Relaxed crystal structures

LiLa(CN2)2 (P21/m), relaxed in r2SCAN:
{"group": "P2_1/m", "cell": {"a": 5.399, "b": 4.037, "c": 10.209, "beta": 102.79}, "sites": [["La", "2e", 0.9616, 0.75, 0.1752], ["Li", "2e", 0.8332, 0.25, 0.4899], ["N", "2e", 0.1933, 0.25, 0.0908], ["C", "2e", 0.4285, 0.25, 0.12], ["N", "2e", 0.6592, 0.25, 0.1451], ["N", "2e", 0.3457, 0.75, 0.3567], ["C", "2e", 0.5761, 0.75, 0.3777], ["N", "2e", 0.8107, 0.75, 0.3991]]}

Na2La2(CN2)3(N3)2 (C2/m), relaxed in r2SCAN:
{"group": "C2/m", "cell": {"a": 27.418, "b": 3.957, "c": 5.408, "beta": 104.75}, "sites": [["La", "4i", 0.0768, 0, 0.1192], ["Na", "4i", 0.197, 0.5, 0.0365], ["C", "2c", 0, 0, 0.5], ["N", "4i", 0.9963, 0, 0.2693], ["N", "4i", 0.0955, 0.5, 0.4254], ["C", "4i", 0.0997, 0.5, 0.6554], ["N", "4i", 0.1054, 0.5, 0.8888], ["N", "4i", 0.182, 0, 0.3071], ["N", "4i", 0.1966, 0, 0.5313], ["N", "4i", 0.211, 0, 0.7546]]}

La2Cd2(CN2)5 (C2/m), relaxed in r2SCAN:
{"group": "C2/m", "cell": {"a": 26.656, "b": 3.923, "c": 5.37, "beta": 104.31}, "sites": [["La", "4i", 0.079, 0, 0.1308], ["Cd", "4i", 0.2002, 0.5, 0.0695], ["C", "2c", 0, 0, 0.5], ["N", "4i", 0.9932, 0, 0.2659], ["N", "4i", 0.0911, 0.5, 0.4338], ["C", "4i", 0.1011, 0.5, 0.6657], ["N", "4i", 0.1119, 0.5, 0.9037], ["N", "4i", 0.1825, 0, 0.3174], ["C", "4i", 0.1977, 0, 0.5529], ["N", "4i", 0.2124, 0, 0.7899]]}

LiLa(CN2)2 (I4/mcm), relaxed in r2SCAN:
{"group": "I4/mcm", "cell": {"a": 6.353, "c": 9.914}, "sites": [["La", "4a", 0, 0, 0.25], ["Li", "4b", 0, 0.5, 0.25], ["C", "8h", 0.1754, 0.6754, 0], ["N", "16l", 0.1778, 0.6778, 0.1237]]}
